Relaxed surfaces of BeSnP2 (I-42d)

Miller indices refer to the conventional cell with roughly a = 5.4 Å, c = 10.8 Å. A slab's termination, or an adsorbate's site, needn't be the most stable one. Unless it was free, the lattice is the bulk crystal's, which may come from another functional.

A (110) slab (4 Be, 8 P and 4 Sn atoms), relaxed in r2SCAN+rVV10:
16
Lattice="6.6283 0 0 -2.2409 6.238 0 0 0 20.3963" pbc="T T F"
P 0.123 2.467 7.071
P 2.01 5.313 7.258
Sn 6.414 0.08 7.703
Be 2.005 3.255 7.763
P 3.266 2.127 9.05
Be 1.209 6.182 9.133
Sn -1.044 3.08 9.211
P -0.875 5.567 9.47
P 2.439 5.567 10.927
Sn 2.27 3.08 11.185
P -0.048 2.127 11.346
Be -2.105 6.182 11.264
Be 5.319 3.255 12.633
Sn 3.1 0.08 12.694
P -1.304 5.313 13.138
P 3.437 2.467 13.326

A (110) slab with CO added as an adsorbate (4 Be, 1 C, 1 O, 8 P and 4 Sn atoms), relaxed in r2SCAN+rVV10 with the first 8 atoms held:
18
Lattice="6.6283 0 0 -2.2409 6.238 0 0 0 20.3963" pbc="T T F"
P 0.123 2.467 5.821
P 2.01 5.313 6.008
Sn 6.414 0.08 6.453
Be 2.005 3.255 6.513
P 3.266 2.127 7.8
Be 1.209 6.182 7.883
Sn -1.044 3.08 7.961
P -0.875 5.567 8.22
P 2.317 5.608 9.712
Be 4.379 6.229 9.838
Sn 2.373 3.104 9.971
P 0.016 2.146 10.091
Be 5.279 3.109 11.385
P -0.938 5.279 11.493
P 3.45 2.474 12.124
Sn 1.632 6.147 12.174
C -1.56 5.517 13.045
O -1.872 5.702 14.134

A (110) slab with CO added as an adsorbate (4 Be, 1 C, 1 O, 8 P and 4 Sn atoms), relaxed in r2SCAN+rVV10 with the first 8 atoms held:
18
Lattice="6.6283 0 0 -2.2409 6.238 0 0 0 20.3963" pbc="T T F"
P 0.123 2.467 5.821
P 2.01 5.313 6.008
Sn 6.414 0.08 6.453
Be 2.005 3.255 6.513
P 3.266 2.127 7.8
Be 1.209 6.182 7.883
Sn -1.044 3.08 7.961
P -0.875 5.567 8.22
P 2.43 5.572 9.693
Sn 2.275 3.079 9.929
Be -2.1 6.187 9.999
P -0.048 2.132 10.075
Sn 3.089 0.079 11.473
Be 5.456 3.149 11.63
P -1.323 5.324 11.887
P 3.395 2.469 12.094
C -0.427 2.714 13.155
O -0.036 2.505 14.194

A (110) slab with CO added as an adsorbate (4 Be, 1 C, 1 O, 8 P and 4 Sn atoms), relaxed in r2SCAN+rVV10 with the first 8 atoms held:
18
Lattice="6.6283 0 0 -2.2409 6.238 0 0 0 20.3963" pbc="T T F"
P 0.123 2.467 5.821
P 2.01 5.313 6.008
Sn 6.414 0.08 6.453
Be 2.005 3.255 6.513
P 3.266 2.127 7.8
Be 1.209 6.182 7.883
Sn -1.044 3.08 7.961
P -0.875 5.567 8.22
Be 6.62 0.008 9.81
P 2.311 5.576 9.757
P 0.061 2.172 9.998
Sn 2.454 3.061 10.009
Be 5.5 2.23 11.733
P -1.203 5.275 11.727
P 3.477 2.342 12.183
Sn 1.421 5.979 12.202
C 0.403 0.367 12.385
O -0.199 1.331 12.811

A (110) slab with CO added as an adsorbate (4 Be, 1 C, 1 O, 8 P and 4 Sn atoms), relaxed in r2SCAN+rVV10 with the first 8 atoms held:
18
Lattice="6.6283 0 0 -2.2409 6.238 0 0 0 20.3963" pbc="T T F"
P 0.123 2.467 5.821
P 2.01 5.313 6.008
Sn 6.414 0.08 6.453
Be 2.005 3.255 6.513
P 3.266 2.127 7.8
Be 1.209 6.182 7.883
Sn -1.044 3.08 7.961
P -0.875 5.567 8.22
P 2.419 5.577 9.656
Sn 2.271 3.091 9.927
Be -2.117 6.17 10.013
P -0.042 2.126 10.1
Be 5.334 3.263 11.385
Sn 3.148 0.067 11.497
P -1.304 5.317 11.881
P 3.446 2.492 12.073
C 2.219 5.47 13.476
O 2.471 5.298 14.56

A (110) slab with CO added as an adsorbate (4 Be, 1 C, 1 O, 8 P and 4 Sn atoms), relaxed in r2SCAN+rVV10 with the first 8 atoms held:
18
Lattice="6.6283 0 0 -2.2409 6.238 0 0 0 20.3963" pbc="T T F"
P 0.123 2.467 5.821
P 2.01 5.313 6.008
Sn 6.414 0.08 6.453
Be 2.005 3.255 6.513
P 3.266 2.127 7.8
Be 1.209 6.182 7.883
Sn -1.044 3.08 7.961
P -0.875 5.567 8.22
P 2.244 5.714 9.763
Sn 2.375 3.23 9.89
Be 4.396 6.143 9.875
P 0.133 2.054 9.958
Be 5.739 2.314 11.726
P -1.421 5.753 11.853
P 3.663 2.82 12.051
C 5.052 4.048 12.283
Sn 1.296 5.887 12.267
O -0.536 3.395 12.787
